Relaxed structures: Ba2Ag6As5

One point defect at a time was put into Ba2Ag6As5: As vacancy (site 1 of 3); Ag vacancy (4-fold site); Ba vacancy. The perfect cell has 26 atoms. Its lattice was held, and the atoms relaxed.

Ba2Ag6As5 (I4/mmm), relaxed in r2SCAN:
{"group": "I4/mmm", "cell": {"a": 4.582, "c": 28.183}, "sites": [["Ag", "4d", 0, 0.5, 0.25], ["Ag", "8g", 0, 0.5, 0.0522], ["As", "2a", 0, 0, 0], ["As", "4e", 0, 0, 0.3033], ["As", "4e", 0, 0, 0.3926], ["Ba", "4e", 0, 0, 0.1488]]}

A neutral As vacancy (site 1 of 3) in Ba2Ag6As5 (I4/mmm), 26-atom cell, relaxed in r2SCAN:
{"group": "Cmmm", "cell": {"a": 6.48, "b": 28.183, "c": 6.48}, "sites": [["Ag", "8m", 0.25, 0.25, 0.2576], ["Ag", "16r", 0.2294, 0.0491, 0.2276], ["As", "2c", 0, 0.5, 0.5], ["As", "4i", 0, 0.3035, 0], ["As", "4i", 0, 0.3945, 0], ["As", "4j", 0, 0.1041, 0.5], ["As", "4j", 0, 0.1947, 0.5], ["Ba", "4i", 0, 0.1509, 0], ["Ba", "4j", 0, 0.3569, 0.5]]}

A neutral As vacancy (site 1 of 3) in Ba2Ag6As5 (I4/mmm), 26-atom cell, relaxed in PBEsol:
{"group": "Cmmm", "cell": {"a": 6.383, "b": 27.822, "c": 6.383}, "sites": [["Ag", "8m", 0.25, 0.25, 0.2558], ["Ag", "16r", 0.2307, 0.0495, 0.2292], ["As", "2c", 0, 0.5, 0.5], ["As", "4i", 0, 0.3034, 0], ["As", "4i", 0, 0.3962, 0], ["As", "4j", 0, 0.1027, 0.5], ["As", "4j", 0, 0.1952, 0.5], ["Ba", "4i", 0, 0.1506, 0], ["Ba", "4j", 0, 0.3558, 0.5]]}

A neutral Ag vacancy (4-fold site) in Ba2Ag6As5 (I4/mmm), 26-atom cell, relaxed in r2SCAN:
{"group": "C222", "cell": {"a": 6.48, "b": 28.183, "c": 6.48}, "sites": [["Ag", "2a", 0, 0, 0], ["Ag", "2b", 0, 0.5, 0], ["Ag", "2c", 0, 0.5, 0.5], ["Ag", "4g", 0, 0.1971, 0], ["Ag", "4g", 0, 0.3028, 0], ["Ag", "4h", 0, 0.1967, 0.5], ["Ag", "4h", 0, 0.303, 0.5], ["As", "4k", 0.25, 0.25, 0.7488], ["As", "8l", 0.2463, 0.3583, 0.246], ["As", "8l", 0.2476, 0.0528, 0.2522], ["Ba", "8l", 0.2472, 0.0979, 0.7471]]}

A neutral Ag vacancy (4-fold site) in Ba2Ag6As5 (I4/mmm), 26-atom cell, relaxed in PBEsol:
{"group": "C222", "cell": {"a": 6.383, "b": 27.822, "c": 6.383}, "sites": [["Ag", "2a", 0, 0, 0], ["Ag", "2b", 0, 0.5, 0], ["Ag", "2c", 0, 0.5, 0.5], ["Ag", "4g", 0, 0.1966, 0], ["Ag", "4g", 0, 0.303, 0], ["Ag", "4h", 0, 0.196, 0.5], ["Ag", "4h", 0, 0.3034, 0.5], ["As", "4k", 0.25, 0.25, 0.7487], ["As", "8l", 0.2451, 0.052, 0.2546], ["As", "8l", 0.2466, 0.3574, 0.2465], ["Ba", "8l", 0.2483, 0.0978, 0.7483]]}

A neutral Ba vacancy in Ba2Ag6As5 (I4/mmm), 26-atom cell, relaxed in r2SCAN:
25
Lattice="-4.5819 4.5819 0 -4.5819 -4.5819 0 2.2909 2.2909 14.0913" pbc="T T T"
As -4.582 0 0.301
Ag -4.584 -2.517 1.598
Ag -7.099 -0.002 1.598
Ag -2.065 0.002 1.598
Ag -4.58 2.517 1.598
As -2.291 -2.291 3.023
As -2.291 2.291 3.038
Ba -4.582 0 4.137
As -2.291 -2.291 5.452
As -2.291 2.291 5.474
Ag -2.209 -0.013 6.909
Ag 0.013 2.209 6.909
Ag -4.595 2.373 6.909
Ag -2.373 4.595 6.909
As -4.582 0 8.476
As 0 0 8.557
Ba -2.291 2.291 9.781
Ba -2.291 -2.291 9.951
As -4.582 0 11.03
As 0 0 11.082
Ag -2.303 0.169 12.695
Ag -4.413 2.279 12.695
Ag -0.169 2.303 12.695
Ag -2.279 4.413 12.695
As -2.291 -2.291 13.872

A neutral Ba vacancy in Ba2Ag6As5 (I4/mmm), 26-atom cell, relaxed in PBEsol:
25
Lattice="-4.5132 4.5132 0 -4.5132 -4.5132 0 2.2566 2.2566 13.9111" pbc="T T T"
As -4.513 0 0.301
Ag -4.515 -2.463 1.57
Ag -6.977 -0.001 1.57
Ag -2.05 0.001 1.57
Ag -4.512 2.463 1.57
As -2.257 -2.257 2.954
As -2.257 2.257 2.966
Ba -4.513 0 4.1
As -2.257 -2.257 5.405
As -2.257 2.257 5.423
Ag -2.19 -0.011 6.841
Ag 0.011 2.19 6.841
Ag -4.524 2.323 6.841
Ag -2.323 4.524 6.841
As -4.513 0 8.356
As 0 0 8.436
Ba -2.257 2.257 9.657
Ba -2.257 -2.257 9.807
As -4.513 0 10.93
As 0 0 10.977
Ag -2.268 0.159 12.51
Ag -4.354 2.245 12.51
Ag -0.159 2.268 12.51
Ag -2.245 4.354 12.51
As -2.257 -2.257 13.7
